Relaxed structures from a DFT study of the reaction SiH2Cl2(g) → SiH2Cl* + Cl* (dissociative adsorption; the two halves go to the two atoms of one dimer) at whichever two nearby dimer atoms give the lowest path (bare Si and bare Si) on clean Si(001)-2×1

They can include metastable forms and reference structures, such as a clean host or a free molecule. Learned potentials proposed many of the starting structures, and made any amorphous part.

A slab (Cl2H34Si113), relaxed in r2SCAN+rVV10 with the first 64 atoms held:
149
Lattice="15.3748 0 0 0 15.3748 0 0 0 27.5" pbc="T T F"
H 1.922 0.789 6
H 5.766 0.789 6
H 9.609 0.789 6
H 13.453 0.789 6
H 1.922 3.055 6
H 5.766 3.055 6
H 9.609 3.055 6
H 13.453 3.055 6
H 1.922 4.633 6
H 5.766 4.633 6
H 9.609 4.633 6
H 13.453 4.633 6
H 1.922 6.899 6
H 5.766 6.899 6
H 9.609 6.899 6
H 13.453 6.899 6
H 1.922 8.476 6
H 5.766 8.476 6
H 9.609 8.476 6
H 13.453 8.476 6
H 1.922 10.742 6
H 5.766 10.742 6
H 9.609 10.742 6
H 13.453 10.742 6
H 1.922 12.32 6
H 5.766 12.32 6
H 9.609 12.32 6
H 13.453 12.32 6
H 1.922 14.586 6
H 5.766 14.586 6
H 9.609 14.586 6
H 13.453 14.586 6
Si 1.922 1.922 6.968
Si 5.766 1.922 6.968
Si 9.609 1.922 6.968
Si 13.453 1.922 6.968
Si 1.922 5.766 6.968
Si 5.766 5.766 6.968
Si 9.609 5.766 6.968
Si 13.453 5.766 6.968
Si 1.922 9.609 6.968
Si 5.766 9.609 6.968
Si 9.609 9.609 6.968
Si 13.453 9.609 6.968
Si 1.922 13.453 6.968
Si 5.766 13.453 6.968
Si 9.609 13.453 6.968
Si 13.453 13.453 6.968
Si 0 1.922 8.327
Si 3.844 1.922 8.327
Si 7.687 1.922 8.327
Si 11.531 1.922 8.327
Si 0 5.766 8.327
Si 3.844 5.766 8.327
Si 7.687 5.766 8.327
Si 11.531 5.766 8.327
Si 0 9.609 8.327
Si 3.844 9.609 8.327
Si 7.687 9.609 8.327
Si 11.531 9.609 8.327
Si 0 13.453 8.327
Si 3.844 13.453 8.327
Si 7.687 13.453 8.327
Si 11.531 13.453 8.327
Si 3.862 0 9.686
Si 7.625 0 9.683
Si 11.547 0.002 9.681
Si 15.31 0.001 9.68
Si 3.909 3.844 9.683
Si 7.67 3.843 9.686
Si 11.593 3.843 9.682
Si 15.359 3.843 9.685
Si 3.862 7.688 9.688
Si 7.624 7.688 9.686
Si 11.543 7.687 9.685
Si 15.31 7.688 9.681
Si 3.909 11.53 9.682
Si 7.672 11.53 9.685
Si 11.596 11.53 9.679
Si 15.359 11.531 9.684
Si 1.89 0.002 10.937
Si 9.582 0.002 10.939
Si 1.954 3.845 10.942
Si 9.639 3.842 10.942
Si 1.89 7.689 10.94
Si 9.577 7.691 10.949
Si 1.954 11.53 10.939
Si 9.642 11.528 10.937
Si 5.738 0 11.145
Si 13.423 0.002 11.135
Si 5.794 3.844 11.146
Si 13.481 3.842 11.14
Si 13.421 7.686 11.136
Si 5.794 11.528 11.142
Si 13.482 11.531 11.137
Si 5.739 7.689 11.15
Si 1.921 1.921 12.268
Si 9.607 1.921 12.271
Si 1.921 5.768 12.268
Si 9.611 5.763 12.268
Si 1.922 9.61 12.269
Si 9.607 9.613 12.277
Si 1.918 13.454 12.262
Si 9.618 13.454 12.253
Si 13.449 1.92 12.548
Si 13.451 5.765 12.544
Si 13.444 9.608 12.541
Si 5.768 13.448 12.55
Si 13.445 13.457 12.539
Si 5.766 1.922 12.557
Si 5.767 5.765 12.558
Si 5.768 9.613 12.564
Si 0.102 1.811 13.801
Si 7.794 1.806 13.814
Si 3.735 2.033 13.808
Si 11.424 2.024 13.805
Si 3.733 5.665 13.808
Si 11.427 5.657 13.799
Si 0.101 5.875 13.799
Si 7.8 5.864 13.807
Si 0.095 9.494 13.791
Si 7.805 9.51 13.811
Si 3.734 9.719 13.812
Si 11.426 9.729 13.805
Si 11.424 13.336 13.796
Si 3.733 13.352 13.797
Si 7.817 13.544 13.77
Si 0.096 13.568 13.789
Si 2.846 0.005 14.535
Si 0.977 3.843 14.535
Si 8.69 3.835 14.542
Si 2.841 7.692 14.544
Si 10.556 7.694 14.529
Si 0.958 11.531 14.516
Si 10.543 15.363 14.53
Si 8.66 11.533 14.646
Si 8.338 7.684 15.25
Si 3.172 11.541 15.244
Si 8.317 15.347 15.25
Si 3.198 3.848 15.26
Si 10.915 3.842 15.262
Si 0.612 7.689 15.264
Si 10.951 11.536 15.3
Si 0.622 15.372 15.261
H 5.834 12.686 16.292
H 8.051 11.634 16.416
Si 6.713 11.855 17.128
Cl 5.945 10.004 17.406
Cl 7.158 12.761 18.878

A slab (Cl2H34Si113), relaxed in r2SCAN+rVV10 with the first 64 atoms held:
149
Lattice="15.3748 0 0 0 15.3748 0 0 0 27.5" pbc="T T F"
H 1.922 0.789 6
H 5.766 0.789 6
H 9.609 0.789 6
H 13.453 0.789 6
H 1.922 3.055 6
H 5.766 3.055 6
H 9.609 3.055 6
H 13.453 3.055 6
H 1.922 4.633 6
H 5.766 4.633 6
H 9.609 4.633 6
H 13.453 4.633 6
H 1.922 6.899 6
H 5.766 6.899 6
H 9.609 6.899 6
H 13.453 6.899 6
H 1.922 8.476 6
H 5.766 8.476 6
H 9.609 8.476 6
H 13.453 8.476 6
H 1.922 10.742 6
H 5.766 10.742 6
H 9.609 10.742 6
H 13.453 10.742 6
H 1.922 12.32 6
H 5.766 12.32 6
H 9.609 12.32 6
H 13.453 12.32 6
H 1.922 14.586 6
H 5.766 14.586 6
H 9.609 14.586 6
H 13.453 14.586 6
Si 1.922 1.922 6.968
Si 5.766 1.922 6.968
Si 9.609 1.922 6.968
Si 13.453 1.922 6.968
Si 1.922 5.766 6.968
Si 5.766 5.766 6.968
Si 9.609 5.766 6.968
Si 13.453 5.766 6.968
Si 1.922 9.609 6.968
Si 5.766 9.609 6.968
Si 9.609 9.609 6.968
Si 13.453 9.609 6.968
Si 1.922 13.453 6.968
Si 5.766 13.453 6.968
Si 9.609 13.453 6.968
Si 13.453 13.453 6.968
Si 0 1.922 8.327
Si 3.844 1.922 8.327
Si 7.687 1.922 8.327
Si 11.531 1.922 8.327
Si 0 5.766 8.327
Si 3.844 5.766 8.327
Si 7.687 5.766 8.327
Si 11.531 5.766 8.327
Si 0 9.609 8.327
Si 3.844 9.609 8.327
Si 7.687 9.609 8.327
Si 11.531 9.609 8.327
Si 0 13.453 8.327
Si 3.844 13.453 8.327
Si 7.687 13.453 8.327
Si 11.531 13.453 8.327
Si 3.861 0 9.687
Si 7.625 0 9.685
Si 11.546 -0.001 9.685
Si 15.309 0 9.682
Si 3.909 3.843 9.681
Si 7.672 3.844 9.686
Si 11.597 3.844 9.679
Si 15.359 3.844 9.683
Si 3.861 7.688 9.686
Si 7.625 7.687 9.684
Si 11.547 7.688 9.684
Si 15.31 7.687 9.681
Si 3.909 11.531 9.683
Si 7.67 11.531 9.686
Si 11.593 11.531 9.682
Si 15.359 11.531 9.684
Si 1.889 0 10.939
Si 9.58 0 10.945
Si 1.954 3.843 10.938
Si 9.644 3.841 10.937
Si 1.889 7.688 10.94
Si 9.581 7.684 10.943
Si 1.953 11.532 10.94
Si 9.638 11.53 10.942
Si 5.739 0 11.146
Si 13.422 0.003 11.141
Si 5.794 3.843 11.142
Si 13.482 3.843 11.138
Si 5.737 7.688 11.144
Si 13.423 7.686 11.14
Si 5.794 11.533 11.146
Si 13.481 11.532 11.138
Si 1.919 1.922 12.267
Si 9.613 1.923 12.266
Si 1.917 5.765 12.266
Si 9.616 5.762 12.265
Si 1.92 9.61 12.267
Si 9.609 9.607 12.267
Si 1.918 13.454 12.267
Si 9.608 13.45 12.271
Si 13.445 1.925 12.549
Si 5.765 5.765 12.55
Si 13.447 5.762 12.546
Si 13.451 9.61 12.544
Si 13.449 13.454 12.546
Si 5.77 1.923 12.555
Si 5.763 9.611 12.555
Si 5.766 13.454 12.558
Si 0.099 1.815 13.801
Si 7.811 1.83 13.787
Si 3.736 2.025 13.801
Si 11.422 2.048 13.809
Si 11.426 5.64 13.807
Si 3.734 5.657 13.8
Si 0.099 5.867 13.8
Si 7.808 5.862 13.779
Si 0.101 9.501 13.799
Si 7.795 9.51 13.803
Si 3.732 9.717 13.807
Si 11.426 9.718 13.799
Si 3.731 13.346 13.805
Si 11.425 13.35 13.802
Si 0.1 13.562 13.8
Si 7.796 13.566 13.813
Si 2.841 0 14.538
Si 10.55 0.013 14.53
Si 0.984 3.841 14.54
Si 2.844 7.686 14.536
Si 10.564 7.678 14.525
Si 0.979 11.531 14.537
Si 8.688 11.537 14.542
Si 8.627 3.85 14.661
Si 8.336 7.679 15.231
Si 0.615 0.001 15.263
Si 8.329 0.018 15.25
Si 3.213 3.841 15.256
Si 10.926 3.847 15.31
Si 0.619 7.684 15.256
Si 3.202 11.532 15.263
Si 10.913 11.533 15.261
H 5.703 5.948 16.297
Cl 7.405 3.731 17.041
Si 6.325 5.459 17.538
H 7.269 6.377 18.184
Cl 4.896 4.9 18.868

A slab (Cl2H34Si113), relaxed in r2SCAN+rVV10 with the first 64 atoms held:
149
Lattice="15.3748 0 0 0 15.3748 0 0 0 27.5" pbc="T T F"
H 1.922 0.789 6
H 5.766 0.789 6
H 9.609 0.789 6
H 13.453 0.789 6
H 1.922 3.055 6
H 5.766 3.055 6
H 9.609 3.055 6
H 13.453 3.055 6
H 1.922 4.633 6
H 5.766 4.633 6
H 9.609 4.633 6
H 13.453 4.633 6
H 1.922 6.899 6
H 5.766 6.899 6
H 9.609 6.899 6
H 13.453 6.899 6
H 1.922 8.476 6
H 5.766 8.476 6
H 9.609 8.476 6
H 13.453 8.476 6
H 1.922 10.742 6
H 5.766 10.742 6
H 9.609 10.742 6
H 13.453 10.742 6
H 1.922 12.32 6
H 5.766 12.32 6
H 9.609 12.32 6
H 13.453 12.32 6
H 1.922 14.586 6
H 5.766 14.586 6
H 9.609 14.586 6
H 13.453 14.586 6
Si 1.922 1.922 6.968
Si 5.766 1.922 6.968
Si 9.609 1.922 6.968
Si 13.453 1.922 6.968
Si 1.922 5.766 6.968
Si 5.766 5.766 6.968
Si 9.609 5.766 6.968
Si 13.453 5.766 6.968
Si 1.922 9.609 6.968
Si 5.766 9.609 6.968
Si 9.609 9.609 6.968
Si 13.453 9.609 6.968
Si 1.922 13.453 6.968
Si 5.766 13.453 6.968
Si 9.609 13.453 6.968
Si 13.453 13.453 6.968
Si 0 1.922 8.327
Si 3.844 1.922 8.327
Si 7.687 1.922 8.327
Si 11.531 1.922 8.327
Si 0 5.766 8.327
Si 3.844 5.766 8.327
Si 7.687 5.766 8.327
Si 11.531 5.766 8.327
Si 0 9.609 8.327
Si 3.844 9.609 8.327
Si 7.687 9.609 8.327
Si 11.531 9.609 8.327
Si 0 13.453 8.327
Si 3.844 13.453 8.327
Si 7.687 13.453 8.327
Si 11.531 13.453 8.327
Si 3.862 0 9.686
Si 7.625 0 9.683
Si 11.548 0 9.685
Si 15.312 0.001 9.682
Si 3.91 3.843 9.682
Si 7.673 3.843 9.686
Si 11.593 3.844 9.684
Si 15.358 3.844 9.686
Si 3.859 7.687 9.685
Si 7.621 7.687 9.68
Si 11.546 7.688 9.685
Si 15.31 7.687 9.681
Si 3.909 11.53 9.682
Si 7.668 11.533 9.683
Si 11.592 11.53 9.683
Si 15.358 11.531 9.685
Si 1.892 0 10.941
Si 9.581 0.001 10.943
Si 1.955 3.845 10.939
Si 9.64 3.847 10.947
Si 1.889 7.687 10.94
Si 9.574 7.688 10.938
Si 1.954 11.53 10.939
Si 9.634 11.533 10.938
Si 5.739 -0.001 11.143
Si 13.426 0.002 11.141
Si 5.796 3.843 11.141
Si 13.481 3.846 11.144
Si 5.736 7.686 11.141
Si 13.425 7.686 11.139
Si 5.794 11.529 11.141
Si 13.481 11.53 11.141
Si 1.923 1.923 12.267
Si 9.614 1.922 12.27
Si 1.922 5.766 12.268
Si 9.613 5.77 12.269
Si 1.92 9.609 12.267
Si 9.602 9.613 12.257
Si 1.924 13.452 12.267
Si 9.615 13.452 12.268
Si 5.771 5.765 12.548
Si 13.452 9.607 12.547
Si 5.769 13.45 12.549
Si 13.457 13.454 12.547
Si 5.77 1.921 12.552
Si 13.454 1.922 12.552
Si 13.451 5.768 12.553
Si 5.77 9.607 12.55
Si 0.109 1.816 13.804
Si 7.799 1.812 13.804
Si 3.741 2.031 13.801
Si 11.427 2.033 13.81
Si 3.741 5.659 13.801
Si 11.413 5.677 13.794
Si 0.106 5.872 13.804
Si 7.798 5.876 13.801
Si 0.104 9.5 13.804
Si 7.795 9.482 13.809
Si 3.739 9.715 13.8
Si 11.406 9.704 13.766
Si 3.741 13.344 13.801
Si 11.433 13.348 13.803
Si 0.109 13.558 13.802
Si 7.798 13.55 13.801
Si 2.858 0 14.531
Si 10.544 0.002 14.543
Si 0.994 3.844 14.538
Si 8.681 3.848 14.528
Si 2.855 7.686 14.538
Si 0.992 11.528 14.535
Si 8.677 11.514 14.525
Si 10.601 7.696 14.675
Si 10.91 11.517 15.237
Si 0.636 -0.001 15.256
Si 3.22 3.845 15.261
Si 10.901 3.858 15.252
Si 0.63 7.686 15.263
Si 8.293 7.674 15.295
Si 3.217 11.529 15.259
Si 8.318 15.368 15.259
Cl 11.791 7.781 16.955
H 9.524 9.526 17.376
Si 10.677 9.092 18.173
H 11.621 10.138 18.586
Cl 10.057 8.025 19.785

A slab (Cl2H34Si113), relaxed in r2SCAN+rVV10 with the first 64 atoms held:
149
Lattice="15.3748 0 0 0 15.3748 0 0 0 27.5" pbc="T T F"
H 1.922 0.789 6
H 5.766 0.789 6
H 9.609 0.789 6
H 13.453 0.789 6
H 1.922 3.055 6
H 5.766 3.055 6
H 9.609 3.055 6
H 13.453 3.055 6
H 1.922 4.633 6
H 5.766 4.633 6
H 9.609 4.633 6
H 13.453 4.633 6
H 1.922 6.899 6
H 5.766 6.899 6
H 9.609 6.899 6
H 13.453 6.899 6
H 1.922 8.476 6
H 5.766 8.476 6
H 9.609 8.476 6
H 13.453 8.476 6
H 1.922 10.742 6
H 5.766 10.742 6
H 9.609 10.742 6
H 13.453 10.742 6
H 1.922 12.32 6
H 5.766 12.32 6
H 9.609 12.32 6
H 13.453 12.32 6
H 1.922 14.586 6
H 5.766 14.586 6
H 9.609 14.586 6
H 13.453 14.586 6
Si 1.922 1.922 6.968
Si 5.766 1.922 6.968
Si 9.609 1.922 6.968
Si 13.453 1.922 6.968
Si 1.922 5.766 6.968
Si 5.766 5.766 6.968
Si 9.609 5.766 6.968
Si 13.453 5.766 6.968
Si 1.922 9.609 6.968
Si 5.766 9.609 6.968
Si 9.609 9.609 6.968
Si 13.453 9.609 6.968
Si 1.922 13.453 6.968
Si 5.766 13.453 6.968
Si 9.609 13.453 6.968
Si 13.453 13.453 6.968
Si 0 1.922 8.327
Si 3.844 1.922 8.327
Si 7.687 1.922 8.327
Si 11.531 1.922 8.327
Si 0 5.766 8.327
Si 3.844 5.766 8.327
Si 7.687 5.766 8.327
Si 11.531 5.766 8.327
Si 0 9.609 8.327
Si 3.844 9.609 8.327
Si 7.687 9.609 8.327
Si 11.531 9.609 8.327
Si 0 13.453 8.327
Si 3.844 13.453 8.327
Si 7.687 13.453 8.327
Si 11.531 13.453 8.327
Si 3.862 0 9.689
Si 7.622 -0.001 9.683
Si 11.544 -0.001 9.686
Si 15.311 0 9.68
Si 3.905 3.842 9.681
Si 7.674 3.843 9.69
Si 11.587 3.845 9.689
Si 15.356 3.844 9.685
Si 3.86 7.687 9.685
Si 7.629 7.686 9.678
Si 11.561 7.687 9.676
Si 15.315 7.687 9.681
Si 3.903 11.533 9.68
Si 7.668 11.534 9.684
Si 11.587 11.53 9.686
Si 15.356 11.532 9.684
Si 1.89 0 10.94
Si 1.952 3.844 10.94
Si 1.892 7.687 10.943
Si 9.592 7.683 10.92
Si 1.95 11.531 10.94
Si 9.629 11.532 10.95
Si 9.573 15.372 10.944
Si 9.635 3.85 10.963
Si 5.74 0 11.149
Si 13.424 -0.001 11.138
Si 5.792 3.834 11.138
Si 13.479 3.847 11.143
Si 5.742 7.686 11.135
Si 13.433 7.686 11.141
Si 5.788 11.541 11.136
Si 13.48 11.529 11.139
Si 9.637 9.595 12.24
Si 1.922 1.922 12.266
Si 9.606 1.915 12.278
Si 1.926 5.764 12.269
Si 9.653 5.786 12.269
Si 1.921 9.61 12.27
Si 1.921 13.453 12.266
Si 9.609 13.454 12.281
Si 13.457 1.921 12.545
Si 5.754 5.76 12.535
Si 5.748 9.615 12.532
Si 13.453 9.609 12.546
Si 13.457 13.452 12.545
Si 5.769 1.92 12.563
Si 13.454 5.766 12.555
Si 5.768 13.454 12.562
Si 7.796 9.581 13.741
Si 0.106 1.815 13.802
Si 7.798 1.798 13.825
Si 3.733 2.027 13.806
Si 11.433 2.018 13.8
Si 3.738 5.654 13.807
Si 11.427 5.716 13.809
Si 7.799 5.794 13.753
Si 0.109 5.871 13.802
Si 0.103 9.5 13.803
Si 3.735 9.721 13.806
Si 11.409 9.664 13.765
Si 3.733 13.348 13.807
Si 11.436 13.351 13.806
Si 0.106 13.558 13.801
Si 7.796 13.573 13.828
Si 2.838 0.001 14.537
Si 0.991 3.843 14.54
Si 8.734 3.805 14.538
Si 2.859 7.687 14.538
Si 0.988 11.528 14.538
Si 8.731 11.566 14.536
Si 10.554 15.373 14.553
Si 8.492 7.691 14.975
Si 10.893 7.703 14.974
Si 10.94 3.854 15.221
Si 10.946 11.503 15.218
Si 0.615 -0.001 15.263
Si 8.329 -0.001 15.289
Si 3.215 3.841 15.268
Si 0.635 7.685 15.259
Si 3.213 11.534 15.267
Cl 7.706 7.699 16.9
Si 11.72 7.998 17.144
H 13.078 8.593 17.058
H 10.837 8.884 17.937
Cl 11.886 6.199 18.138

A slab (Cl2H34Si113), relaxed in r2SCAN+rVV10 with the first 64 atoms held:
149
Lattice="15.3748 0 0 0 15.3748 0 0 0 27.5" pbc="T T F"
H 1.922 0.789 6
H 5.766 0.789 6
H 9.609 0.789 6
H 13.453 0.789 6
H 1.922 3.055 6
H 5.766 3.055 6
H 9.609 3.055 6
H 13.453 3.055 6
H 1.922 4.633 6
H 5.766 4.633 6
H 9.609 4.633 6
H 13.453 4.633 6
H 1.922 6.899 6
H 5.766 6.899 6
H 9.609 6.899 6
H 13.453 6.899 6
H 1.922 8.476 6
H 5.766 8.476 6
H 9.609 8.476 6
H 13.453 8.476 6
H 1.922 10.742 6
H 5.766 10.742 6
H 9.609 10.742 6
H 13.453 10.742 6
H 1.922 12.32 6
H 5.766 12.32 6
H 9.609 12.32 6
H 13.453 12.32 6
H 1.922 14.586 6
H 5.766 14.586 6
H 9.609 14.586 6
H 13.453 14.586 6
Si 1.922 1.922 6.968
Si 5.766 1.922 6.968
Si 9.609 1.922 6.968
Si 13.453 1.922 6.968
Si 1.922 5.766 6.968
Si 5.766 5.766 6.968
Si 9.609 5.766 6.968
Si 13.453 5.766 6.968
Si 1.922 9.609 6.968
Si 5.766 9.609 6.968
Si 9.609 9.609 6.968
Si 13.453 9.609 6.968
Si 1.922 13.453 6.968
Si 5.766 13.453 6.968
Si 9.609 13.453 6.968
Si 13.453 13.453 6.968
Si 0 1.922 8.327
Si 3.844 1.922 8.327
Si 7.687 1.922 8.327
Si 11.531 1.922 8.327
Si 0 5.766 8.327
Si 3.844 5.766 8.327
Si 7.687 5.766 8.327
Si 11.531 5.766 8.327
Si 0 9.609 8.327
Si 3.844 9.609 8.327
Si 7.687 9.609 8.327
Si 11.531 9.609 8.327
Si 0 13.453 8.327
Si 3.844 13.453 8.327
Si 7.687 13.453 8.327
Si 11.531 13.453 8.327
Si 3.862 0 9.689
Si 7.623 0 9.684
Si 11.546 0 9.686
Si 15.312 0 9.681
Si 3.904 3.841 9.68
Si 7.672 3.842 9.687
Si 11.591 3.845 9.686
Si 15.357 3.843 9.683
Si 3.857 7.687 9.685
Si 7.627 7.687 9.678
Si 11.558 7.687 9.679
Si 15.312 7.687 9.681
Si 3.903 11.533 9.68
Si 7.672 11.532 9.687
Si 11.591 11.53 9.686
Si 15.357 11.532 9.683
Si 1.891 0 10.941
Si 9.577 0 10.943
Si 1.951 3.844 10.94
Si 1.889 7.687 10.944
Si 9.587 7.687 10.925
Si 1.95 11.532 10.94
Si 9.636 3.847 10.953
Si 9.636 11.528 10.953
Si 5.74 0 11.15
Si 13.426 0 11.14
Si 5.79 3.834 11.137
Si 13.482 3.846 11.14
Si 5.74 7.687 11.134
Si 13.431 7.687 11.142
Si 5.79 11.54 11.137
Si 13.482 11.529 11.14
Si 1.923 1.922 12.267
Si 9.613 1.919 12.276
Si 1.919 5.763 12.269
Si 9.641 5.778 12.258
Si 1.919 9.612 12.268
Si 9.64 9.596 12.257
Si 1.923 13.453 12.268
Si 9.613 13.455 12.277
Si 13.459 1.923 12.546
Si 5.745 5.759 12.533
Si 13.455 5.764 12.55
Si 5.745 9.615 12.533
Si 13.459 13.452 12.546
Si 5.768 1.921 12.563
Si 13.455 9.611 12.55
Si 5.768 13.454 12.562
Si 7.789 5.794 13.749
Si 7.788 9.579 13.748
Si 0.108 1.817 13.802
Si 7.802 1.803 13.82
Si 3.733 2.03 13.809
Si 11.436 2.026 13.805
Si 3.731 5.658 13.802
Si 11.42 5.7 13.788
Si 0.105 5.874 13.807
Si 0.106 9.5 13.807
Si 3.73 9.719 13.802
Si 11.42 9.675 13.787
Si 3.734 13.346 13.809
Si 11.436 13.348 13.805
Si 0.108 13.557 13.802
Si 7.8 13.57 13.821
Si 2.84 0.001 14.538
Si 10.559 0 14.548
Si 0.991 3.846 14.539
Si 8.733 3.811 14.541
Si 2.857 7.688 14.54
Si 0.992 11.528 14.54
Si 8.732 11.562 14.541
Si 10.876 7.687 14.937
Si 8.47 7.686 14.976
Si 10.947 3.863 15.236
Si 10.945 11.512 15.236
Si 0.617 0 15.262
Si 8.335 -0.001 15.279
Si 3.215 3.848 15.268
Si 0.63 7.687 15.27
Si 3.216 11.529 15.268
Cl 5.497 7.732 16.925
Cl 11.564 7.688 16.905
Si 7.567 7.693 17.124
H 7.909 6.467 17.883
H 7.953 8.9 17.891

A slab (Cl2H34Si113), relaxed in r2SCAN+rVV10 with the first 64 atoms held:
149
Lattice="15.3748 0 0 0 15.3748 0 0 0 27.5" pbc="T T F"
H 1.922 0.789 6
H 5.766 0.789 6
H 9.609 0.789 6
H 13.453 0.789 6
H 1.922 3.055 6
H 5.766 3.055 6
H 9.609 3.055 6
H 13.453 3.055 6
H 1.922 4.633 6
H 5.766 4.633 6
H 9.609 4.633 6
H 13.453 4.633 6
H 1.922 6.899 6
H 5.766 6.899 6
H 9.609 6.899 6
H 13.453 6.899 6
H 1.922 8.476 6
H 5.766 8.476 6
H 9.609 8.476 6
H 13.453 8.476 6
H 1.922 10.742 6
H 5.766 10.742 6
H 9.609 10.742 6
H 13.453 10.742 6
H 1.922 12.32 6
H 5.766 12.32 6
H 9.609 12.32 6
H 13.453 12.32 6
H 1.922 14.586 6
H 5.766 14.586 6
H 9.609 14.586 6
H 13.453 14.586 6
Si 1.922 1.922 6.968
Si 5.766 1.922 6.968
Si 9.609 1.922 6.968
Si 13.453 1.922 6.968
Si 1.922 5.766 6.968
Si 5.766 5.766 6.968
Si 9.609 5.766 6.968
Si 13.453 5.766 6.968
Si 1.922 9.609 6.968
Si 5.766 9.609 6.968
Si 9.609 9.609 6.968
Si 13.453 9.609 6.968
Si 1.922 13.453 6.968
Si 5.766 13.453 6.968
Si 9.609 13.453 6.968
Si 13.453 13.453 6.968
Si 0 1.922 8.327
Si 3.844 1.922 8.327
Si 7.687 1.922 8.327
Si 11.531 1.922 8.327
Si 0 5.766 8.327
Si 3.844 5.766 8.327
Si 7.687 5.766 8.327
Si 11.531 5.766 8.327
Si 0 9.609 8.327
Si 3.844 9.609 8.327
Si 7.687 9.609 8.327
Si 11.531 9.609 8.327
Si 0 13.453 8.327
Si 3.844 13.453 8.327
Si 7.687 13.453 8.327
Si 11.531 13.453 8.327
Si 3.86 0 9.687
Si 7.623 0 9.682
Si 11.546 0 9.689
Si 15.311 0 9.683
Si 3.901 3.841 9.676
Si 7.674 3.842 9.684
Si 11.59 3.844 9.689
Si 15.353 3.843 9.686
Si 3.857 7.687 9.685
Si 7.631 7.687 9.679
Si 11.563 7.687 9.679
Si 15.314 7.687 9.684
Si 3.901 11.534 9.676
Si 7.674 11.533 9.684
Si 11.59 11.53 9.689
Si 15.353 11.532 9.686
Si 1.89 0 10.943
Si 9.574 0 10.945
Si 1.949 3.842 10.938
Si 1.891 7.687 10.947
Si 9.594 7.687 10.924
Si 1.949 11.532 10.937
Si 9.635 3.847 10.955
Si 9.635 11.528 10.955
Si 5.738 0 11.144
Si 13.426 0 11.145
Si 5.789 3.831 11.124
Si 5.741 7.687 11.13
Si 13.433 7.687 11.148
Si 5.789 11.543 11.124
Si 13.479 3.847 11.15
Si 13.479 11.528 11.151
Si 1.925 1.923 12.267
Si 9.609 1.92 12.279
Si 1.925 5.76 12.27
Si 9.65 5.781 12.258
Si 1.925 9.614 12.27
Si 9.65 9.594 12.258
Si 1.925 13.451 12.268
Si 9.609 13.455 12.28
Si 5.747 5.752 12.517
Si 5.747 9.623 12.517
Si 5.766 1.923 12.552
Si 13.458 1.92 12.557
Si 13.451 5.767 12.563
Si 13.451 9.608 12.564
Si 5.766 13.451 12.552
Si 13.459 13.455 12.556
Si 7.786 5.783 13.732
Si 7.786 9.591 13.731
Si 0.114 1.814 13.809
Si 7.79 1.804 13.817
Si 3.739 2.033 13.804
Si 11.429 2.018 13.812
Si 3.744 5.642 13.797
Si 11.414 5.711 13.806
Si 0.111 5.868 13.809
Si 0.112 9.505 13.808
Si 3.744 9.734 13.797
Si 11.413 9.664 13.806
Si 3.74 13.342 13.804
Si 11.43 13.358 13.813
Si 0.114 13.559 13.809
Si 7.789 13.57 13.818
Si 2.866 0 14.538
Si 1 3.842 14.545
Si 8.725 3.806 14.54
Si 2.888 7.688 14.508
Si 1.001 11.531 14.545
Si 8.725 11.568 14.539
Si 10.528 0.001 14.553
Si 8.461 7.687 14.94
Si 10.857 7.688 14.98
Si 10.935 3.859 15.234
Si 0.683 7.687 15.235
Si 10.935 11.517 15.234
Si 0.644 -0.001 15.264
Si 8.3 0 15.282
Si 3.228 3.841 15.274
Si 3.228 11.534 15.275
Cl 7.673 7.688 16.872
Si 11.311 7.683 17.273
Cl 13.356 7.668 17.569
H 10.75 6.473 17.917
H 10.767 8.9 17.92
